Relaxed structures from a DFT study of interstitial He at the 1/2⟨110⟩ edge dislocation in Cu (Fm-3m)

They can include metastable forms and reference structures, such as a clean host or a free molecule. Learned potentials proposed many of the starting structures, and made any amorphous part.

The defect in the perfect supercell (Cu288He), relaxed in PBEsol with the first 48 atoms held:
289
Lattice="20.1574 0 0 10.0787 18.5157 0 0 0 8.7284" pbc="T T T"
Cu 7.559 6.172 0
Cu 10.079 6.172 0
Cu 17.638 12.344 0
Cu 20.157 12.344 0
Cu 8.819 2.057 0.727
Cu 6.299 8.229 0.727
Cu 8.819 8.229 0.727
Cu 11.339 8.229 0.727
Cu 18.898 14.401 0.727
Cu 15.118 10.287 1.455
Cu 22.677 10.287 1.455
Cu 8.819 0 2.182
Cu 8.819 6.172 2.182
Cu 16.378 12.344 2.182
Cu 18.898 12.344 2.182
Cu 21.417 12.344 2.182
Cu 7.559 8.229 2.91
Cu 10.079 8.229 2.91
Cu 8.819 4.115 3.637
Cu 13.858 10.287 3.637
Cu 16.378 10.287 3.637
Cu 21.417 10.287 3.637
Cu 23.937 10.287 3.637
Cu 18.898 16.458 3.637
Cu 7.559 6.172 4.364
Cu 10.079 6.172 4.364
Cu 17.638 12.344 4.364
Cu 20.157 12.344 4.364
Cu 8.819 2.057 5.092
Cu 6.299 8.229 5.092
Cu 8.819 8.229 5.092
Cu 11.339 8.229 5.092
Cu 18.898 14.401 5.092
Cu 15.118 10.287 5.819
Cu 22.677 10.287 5.819
Cu 8.819 0 6.546
Cu 8.819 6.172 6.546
Cu 16.378 12.344 6.546
Cu 18.898 12.344 6.546
Cu 21.417 12.344 6.546
Cu 7.559 8.229 7.274
Cu 10.079 8.229 7.274
Cu 8.819 4.115 8.001
Cu 13.858 10.287 8.001
Cu 16.378 10.287 8.001
Cu 21.417 10.287 8.001
Cu 23.937 10.287 8.001
Cu 18.898 16.458 8.001
Cu 2.615 0 0
Cu 7.567 0.001 -0.001
Cu 10.07 0 0
Cu 12.565 0 0
Cu 5.04 6.173 0.001
Cu 12.598 6.172 0.001
Cu 15.117 6.174 0
Cu 22.678 6.175 -0.001
Cu 7.559 12.332 0.009
Cu 10.079 12.333 0.009
Cu 12.601 12.335 0.003
Cu 15.119 12.343 0.001
Cu 22.676 12.343 0.001
Cu 25.195 12.335 0.003
Cu 25.104 18.513 0.001
He 18.917 0.549 0.687
Cu 1.263 2.062 0.727
Cu 3.796 2.067 0.732
Cu 6.308 2.062 0.73
Cu 11.329 2.061 0.73
Cu 13.84 2.067 0.731
Cu 16.37 2.059 0.728
Cu 18.889 2.37 0.735
Cu 13.857 8.229 0.728
Cu 16.374 8.241 0.726
Cu 18.898 8.248 0.722
Cu 21.42 8.241 0.725
Cu 23.937 8.23 0.727
Cu 8.819 14.391 0.741
Cu 11.343 14.382 0.739
Cu 13.86 14.4 0.727
Cu 16.38 14.401 0.725
Cu 21.417 14.401 0.726
Cu 23.936 14.399 0.727
Cu 26.453 14.382 0.74
Cu 2.535 4.123 1.455
Cu 5.046 4.12 1.458
Cu 7.562 4.117 1.456
Cu 10.076 4.117 1.456
Cu 12.59 4.119 1.458
Cu 15.101 4.121 1.457
Cu 17.591 4.196 1.477
Cu 20.2 4.194 1.474
Cu 7.558 10.281 1.459
Cu 10.079 10.281 1.459
Cu 12.599 10.284 1.457
Cu 17.637 10.294 1.453
Cu 20.158 10.294 1.453
Cu 25.196 10.284 1.457
Cu 10.083 16.448 1.468
Cu 27.714 16.446 1.47
Cu 12.604 16.459 1.456
Cu 15.124 16.459 1.45
Cu 17.64 16.458 1.453
Cu 20.155 16.458 1.453
Cu 22.672 16.459 1.451
Cu 25.192 16.458 1.456
Cu 1.269 0 2.186
Cu 3.801 0.003 2.185
Cu 6.311 0.002 2.182
Cu 11.328 0.001 2.183
Cu 13.839 0.003 2.186
Cu 16.37 0 2.186
Cu 3.787 6.177 2.184
Cu 6.302 6.174 2.183
Cu 11.335 6.174 2.183
Cu 13.85 6.176 2.185
Cu 16.361 6.2 2.187
Cu 18.897 6.204 2.18
Cu 21.433 6.199 2.186
Cu 8.819 12.335 2.19
Cu 11.34 12.336 2.189
Cu 13.858 12.345 2.183
Cu 23.938 12.345 2.183
Cu 26.455 12.335 2.189
Cu 28.972 18.416 2.437
Cu 2.525 2.061 2.904
Cu 5.045 2.061 2.913
Cu 7.561 2.059 2.912
Cu 10.076 2.059 2.912
Cu 12.591 2.06 2.912
Cu 15.111 2.059 2.906
Cu 17.634 2.06 2.91
Cu 20.159 2.061 2.91
Cu 5.042 8.231 2.911
Cu 12.595 8.23 2.911
Cu 15.111 8.236 2.913
Cu 17.635 8.244 2.906
Cu 20.16 8.243 2.906
Cu 22.683 8.236 2.912
Cu 10.082 14.385 2.921
Cu 12.598 14.403 2.913
Cu 15.121 14.4 2.906
Cu 17.64 14.4 2.908
Cu 20.157 14.4 2.908
Cu 22.675 14.399 2.906
Cu 25.197 14.402 2.913
Cu 27.714 14.385 2.922
Cu 3.784 4.117 3.64
Cu 6.302 4.117 3.639
Cu 11.335 4.116 3.639
Cu 13.852 4.116 3.641
Cu 16.364 4.123 3.641
Cu 18.896 4.119 3.627
Cu 21.429 4.124 3.64
Cu 6.299 10.284 3.64
Cu 8.819 10.282 3.641
Cu 11.339 10.284 3.641
Cu 18.897 10.293 3.635
Cu 11.341 16.458 3.646
Cu 13.867 16.456 3.63
Cu 16.384 16.456 3.632
Cu 21.413 16.456 3.632
Cu 23.93 16.456 3.631
Cu 26.455 16.457 3.647
Cu 28.977 16.397 3.7
Cu 0.035 -0.002 4.424
Cu 2.548 0.001 4.352
Cu 5.056 0 4.36
Cu 7.564 0 4.363
Cu 10.074 0 4.363
Cu 12.583 -0.001 4.361
Cu 15.091 0 4.353
Cu 5.043 6.173 4.366
Cu 12.595 6.173 4.366
Cu 15.111 6.176 4.369
Cu 17.635 6.179 4.354
Cu 20.159 6.178 4.353
Cu 22.683 6.176 4.368
Cu 7.559 12.336 4.373
Cu 10.079 12.336 4.373
Cu 12.599 12.343 4.367
Cu 15.12 12.342 4.362
Cu 22.675 12.341 4.363
Cu 25.197 12.343 4.367
Cu 27.681 18.513 4.426
Cu 1.272 2.07 5.088
Cu 3.786 2.059 5.092
Cu 6.303 2.058 5.094
Cu 11.335 2.058 5.094
Cu 13.851 2.058 5.093
Cu 16.364 2.068 5.09
Cu 18.897 2.054 5.094
Cu 13.856 8.23 5.093
Cu 16.376 8.231 5.089
Cu 18.897 8.238 5.081
Cu 21.418 8.23 5.089
Cu 23.939 8.231 5.093
Cu 8.819 14.38 5.118
Cu 11.341 14.397 5.099
Cu 13.867 14.395 5.087
Cu 16.383 14.398 5.088
Cu 21.413 14.398 5.087
Cu 23.93 14.394 5.087
Cu 26.455 14.396 5.1
Cu 2.523 4.117 5.824
Cu 5.041 4.116 5.821
Cu 7.559 4.116 5.82
Cu 10.077 4.115 5.82
Cu 12.596 4.115 5.822
Cu 15.114 4.117 5.825
Cu 17.634 4.117 5.802
Cu 20.16 4.12 5.802
Cu 7.559 10.28 5.822
Cu 10.079 10.28 5.822
Cu 12.599 10.283 5.82
Cu 17.637 10.29 5.816
Cu 20.158 10.29 5.816
Cu 25.197 10.284 5.82
Cu 12.622 16.447 5.809
Cu 25.175 16.446 5.81
Cu 15.133 16.453 5.81
Cu 17.643 16.456 5.816
Cu 20.154 16.456 5.815
Cu 22.664 16.452 5.811
Cu 10.088 16.448 5.85
Cu 27.709 16.447 5.851
Cu 6.313 -0.001 6.543
Cu 11.325 -0.001 6.543
Cu 3.781 6.173 6.548
Cu 6.3 6.173 6.547
Cu 11.337 6.173 6.547
Cu 13.856 6.173 6.549
Cu 16.38 6.173 6.543
Cu 18.898 6.196 6.524
Cu 21.416 6.174 6.543
Cu 11.341 12.332 6.549
Cu 13.863 12.336 6.544
Cu 23.933 12.336 6.545
Cu 26.456 12.333 6.55
Cu 11.403 18.513 6.503
Cu 13.892 18.512 6.537
Cu 23.903 18.511 6.538
Cu 26.394 18.511 6.507
Cu 8.819 12.327 6.555
Cu 28.977 18.507 6.573
Cu 2.529 2.058 7.277
Cu 5.046 2.059 7.275
Cu 7.561 2.059 7.275
Cu 10.076 2.059 7.274
Cu 12.591 2.058 7.275
Cu 15.108 2.058 7.279
Cu 17.632 2.055 7.273
Cu 20.161 2.057 7.273
Cu 5.039 8.229 7.275
Cu 12.599 8.229 7.274
Cu 15.119 8.229 7.272
Cu 17.637 8.241 7.266
Cu 20.158 8.241 7.266
Cu 22.676 8.229 7.272
Cu 10.08 14.376 7.285
Cu 12.616 14.375 7.267
Cu 15.127 14.395 7.269
Cu 17.641 14.399 7.272
Cu 20.155 14.399 7.272
Cu 22.669 14.394 7.27
Cu 25.181 14.376 7.269
Cu 27.716 14.377 7.286
Cu 3.78 4.116 8.002
Cu 6.3 4.116 8.002
Cu 11.337 4.116 8.002
Cu 13.856 4.116 8.003
Cu 16.379 4.117 8.001
Cu 21.414 4.118 8
Cu 18.898 4.19 7.95
Cu 6.299 10.282 8.004
Cu 8.819 10.28 8.006
Cu 11.338 10.282 8.004
Cu 18.898 10.293 7.997
Cu 11.393 16.38 7.987
Cu 13.886 16.447 7.993
Cu 23.911 16.446 7.993
Cu 26.406 16.383 7.989
Cu 28.978 16.444 8.021
Cu 16.389 16.455 7.996
Cu 21.407 16.455 7.997
Cu 10.332 18.399 8.609
Cu 27.47 18.402 8.618
Cu 5.074 0.001 8.728
Cu 17.633 6.202 8.721
Cu 20.161 6.203 8.721

The defect in the perfect supercell (Cu288He), relaxed in PBEsol with the first 44 atoms held:
289
Lattice="20.1574 0 0 10.0787 18.5157 0 0 0 8.7284" pbc="T T T"
Cu 10.079 0 0
Cu 7.559 6.172 0
Cu 10.079 6.172 0
Cu 12.598 6.172 0
Cu 20.157 12.344 0
Cu 6.299 8.229 0.727
Cu 13.858 8.229 0.727
Cu 10.079 4.115 1.455
Cu 17.638 10.287 1.455
Cu 20.157 10.287 1.455
Cu 22.677 10.287 1.455
Cu 20.157 16.458 1.455
Cu 8.819 6.172 2.182
Cu 11.339 6.172 2.182
Cu 18.898 12.344 2.182
Cu 21.417 12.344 2.182
Cu 10.079 2.057 2.91
Cu 5.039 8.229 2.91
Cu 15.118 8.229 2.91
Cu 20.157 14.401 2.91
Cu 18.898 10.287 3.637
Cu 21.417 10.287 3.637
Cu 10.079 0 4.364
Cu 7.559 6.172 4.364
Cu 10.079 6.172 4.364
Cu 12.598 6.172 4.364
Cu 20.157 12.344 4.364
Cu 6.299 8.229 5.092
Cu 13.858 8.229 5.092
Cu 10.079 4.115 5.819
Cu 17.638 10.287 5.819
Cu 20.157 10.287 5.819
Cu 22.677 10.287 5.819
Cu 20.157 16.458 5.819
Cu 8.819 6.172 6.546
Cu 11.339 6.172 6.546
Cu 18.898 12.344 6.546
Cu 21.417 12.344 6.546
Cu 10.079 2.057 7.274
Cu 5.039 8.229 7.274
Cu 15.118 8.229 7.274
Cu 20.157 14.401 7.274
Cu 18.898 10.287 8.001
Cu 21.417 10.287 8.001
Cu 7.567 0.001 0.001
Cu 12.59 0.001 0
Cu 5.04 6.173 -0.001
Cu 15.117 6.173 -0.001
Cu 7.551 12.329 0.004
Cu 10.079 12.327 0.009
Cu 12.607 12.329 0.004
Cu 10.079 18.514 0.011
Cu 1.26 2.093 0.7
Cu 3.785 2.061 0.727
Cu 6.304 2.059 0.729
Cu 8.82 2.059 0.729
Cu 11.336 2.058 0.728
Cu 13.853 2.059 0.73
Cu 16.373 2.061 0.728
Cu 18.898 2.093 0.698
Cu 8.818 8.224 0.73
Cu 11.338 8.224 0.73
Cu 16.378 8.231 0.725
Cu 18.898 8.234 0.723
Cu 21.418 8.234 0.724
Cu 23.937 8.231 0.726
Cu 8.795 14.361 0.727
Cu 11.364 14.361 0.727
Cu 13.874 14.395 0.724
Cu 16.387 14.399 0.725
Cu 18.901 14.4 0.726
Cu 21.415 14.399 0.726
Cu 23.928 14.398 0.725
Cu 26.441 14.395 0.725
Cu 10.08 16.336 1.302
Cu 2.522 4.128 1.448
Cu 17.635 4.128 1.448
Cu 20.158 4.133 1.447
Cu 15.135 16.454 1.45
Cu 5.042 4.117 1.455
Cu 7.561 4.116 1.456
Cu 12.597 4.116 1.456
Cu 15.115 4.117 1.455
Cu 7.558 10.277 1.458
Cu 10.079 10.274 1.461
Cu 12.6 10.277 1.458
Cu 15.121 10.283 1.454
Cu 25.195 10.284 1.455
Cu 12.601 16.459 1.462
Cu 17.646 16.457 1.453
Cu 22.668 16.457 1.453
Cu 25.18 16.453 1.45
Cu 27.715 16.457 1.463
Cu 1.402 0.117 2.103
Cu 18.756 0.12 2.105
Cu 3.826 0 2.183
Cu 6.317 0.001 2.184
Cu 8.823 0 2.183
Cu 11.334 0 2.183
Cu 13.841 0 2.184
Cu 16.331 -0.001 2.183
Cu 3.78 6.177 2.18
Cu 6.299 6.173 2.182
Cu 13.858 6.172 2.182
Cu 16.376 6.177 2.18
Cu 18.897 6.183 2.176
Cu 21.418 6.183 2.176
Cu 8.819 12.325 2.191
Cu 11.339 12.324 2.19
Cu 13.866 12.331 2.181
Cu 16.382 12.342 2.18
Cu 23.933 12.341 2.181
Cu 26.449 12.332 2.182
Cu 2.542 2.096 2.918
Cu 5.052 2.064 2.912
Cu 7.565 2.06 2.911
Cu 12.592 2.06 2.912
Cu 15.105 2.063 2.912
Cu 17.614 2.096 2.92
Cu 20.157 2.062 2.902
Cu 7.559 8.226 2.911
Cu 10.079 8.223 2.913
Cu 12.598 8.226 2.912
Cu 17.637 8.234 2.907
Cu 20.157 8.236 2.906
Cu 22.677 8.233 2.907
Cu 10.079 14.398 2.917
Cu 12.622 14.364 2.899
Cu 15.131 14.397 2.907
Cu 17.644 14.399 2.907
Cu 22.672 14.399 2.908
Cu 25.185 14.396 2.907
Cu 27.694 14.364 2.901
He 10.077 17.482 2.908
Cu 3.787 4.128 3.637
Cu 6.303 4.118 3.638
Cu 8.82 4.116 3.638
Cu 11.337 4.115 3.638
Cu 13.854 4.117 3.639
Cu 16.37 4.128 3.638
Cu 18.897 4.136 3.629
Cu 21.417 4.135 3.628
Cu 6.298 10.282 3.639
Cu 8.818 10.276 3.643
Cu 11.339 10.276 3.643
Cu 13.86 10.282 3.639
Cu 16.378 10.288 3.636
Cu 23.937 10.287 3.637
Cu 13.905 16.46 3.636
Cu 16.395 16.459 3.635
Cu 18.902 16.459 3.636
Cu 21.413 16.458 3.637
Cu 23.919 16.458 3.635
Cu 26.409 16.459 3.636
Cu 11.482 16.341 3.715
Cu 28.832 16.343 3.717
Cu 2.521 0.002 4.356
Cu 5.056 0.007 4.369
Cu 7.568 0.003 4.366
Cu 12.59 0.002 4.366
Cu 15.101 0.006 4.369
Cu 17.635 0.001 4.358
Cu 5.041 6.176 4.364
Cu 15.115 6.176 4.365
Cu 17.635 6.183 4.361
Cu 20.157 6.186 4.358
Cu 22.678 6.183 4.361
Cu 7.557 12.332 4.37
Cu 10.078 12.327 4.372
Cu 12.601 12.332 4.37
Cu 15.12 12.343 4.364
Cu 17.639 12.343 4.364
Cu 22.675 12.343 4.364
Cu 25.194 12.342 4.364
Cu 20.156 0.123 4.514
Cu 1.284 2.098 5.092
Cu 3.795 2.065 5.094
Cu 6.308 2.062 5.095
Cu 8.822 2.059 5.093
Cu 11.335 2.059 5.093
Cu 13.849 2.061 5.095
Cu 16.362 2.064 5.095
Cu 18.873 2.099 5.091
Cu 8.818 8.226 5.094
Cu 11.338 8.225 5.095
Cu 16.376 8.234 5.091
Cu 18.897 8.235 5.088
Cu 21.418 8.235 5.089
Cu 23.938 8.233 5.091
Cu 8.819 14.366 5.12
Cu 11.338 14.367 5.121
Cu 13.863 14.399 5.091
Cu 16.383 14.4 5.089
Cu 18.9 14.4 5.091
Cu 21.416 14.4 5.091
Cu 23.932 14.4 5.09
Cu 26.451 14.398 5.092
Cu 2.528 4.13 5.815
Cu 5.046 4.12 5.821
Cu 7.562 4.117 5.821
Cu 12.595 4.117 5.821
Cu 15.111 4.12 5.821
Cu 17.629 4.131 5.815
Cu 20.157 4.133 5.81
Cu 7.558 10.282 5.823
Cu 10.079 10.277 5.827
Cu 12.599 10.281 5.824
Cu 15.118 10.287 5.82
Cu 25.196 10.287 5.819
Cu 10.079 16.462 5.808
Cu 12.628 16.462 5.846
Cu 15.136 16.459 5.82
Cu 17.646 16.458 5.819
Cu 22.669 16.458 5.818
Cu 25.179 16.459 5.821
Cu 27.686 16.461 5.847
Cu 3.8 0.007 6.541
Cu 6.311 0.003 6.548
Cu 8.822 0.001 6.547
Cu 11.334 0.001 6.547
Cu 13.846 0.002 6.548
Cu 16.357 0.005 6.542
Cu 3.782 6.177 6.545
Cu 6.301 6.174 6.547
Cu 13.856 6.173 6.547
Cu 16.375 6.178 6.545
Cu 18.896 6.182 6.54
Cu 21.418 6.182 6.54
Cu 13.861 12.341 6.548
Cu 16.381 12.343 6.544
Cu 23.934 12.343 6.545
Cu 26.453 12.34 6.547
Cu 1.282 0.006 6.566
Cu 18.875 0.005 6.566
Cu 8.819 12.331 6.559
Cu 11.339 12.331 6.56
Cu 2.53 2.069 7.268
Cu 5.048 2.062 7.277
Cu 7.564 2.06 7.276
Cu 12.594 2.059 7.277
Cu 15.109 2.062 7.277
Cu 17.627 2.067 7.268
Cu 20.157 2.063 7.255
Cu 7.559 8.227 7.276
Cu 10.079 8.224 7.277
Cu 12.598 8.227 7.276
Cu 17.638 8.232 7.271
Cu 20.158 8.235 7.27
Cu 22.677 8.232 7.271
Cu 10.079 14.396 7.292
Cu 12.609 14.393 7.28
Cu 15.127 14.398 7.27
Cu 17.642 14.4 7.271
Cu 22.673 14.399 7.271
Cu 25.188 14.398 7.271
Cu 27.706 14.391 7.28
Cu 3.784 4.12 8
Cu 6.303 4.116 8.003
Cu 8.82 4.116 8.002
Cu 11.337 4.116 8.002
Cu 13.855 4.116 8.003
Cu 16.375 4.119 7.999
Cu 18.897 4.129 7.987
Cu 21.417 4.128 7.988
Cu 6.297 10.283 8.002
Cu 8.819 10.278 8.007
Cu 11.34 10.277 8.007
Cu 13.861 10.282 8.002
Cu 16.38 10.286 8
Cu 23.935 10.285 8
Cu 11.361 16.455 7.98
Cu 13.88 16.455 8.006
Cu 16.39 16.458 7.999
Cu 18.902 16.458 8.001
Cu 21.413 16.457 8
Cu 23.925 16.457 8
Cu 26.436 16.453 8.007
Cu 28.953 16.454 7.981
Cu 2.549 -0.001 8.701
Cu 5.057 0.001 8.727
Cu 15.1 0 8.727
Cu 17.637 6.179 8.724
Cu 20.157 6.182 8.72
Cu 22.678 6.178 8.724
Cu 15.125 12.34 8.726
Cu 17.641 12.342 8.727
Cu 22.674 12.342 8.727
Cu 25.19 12.339 8.726
Cu 27.687 18.514 8.701
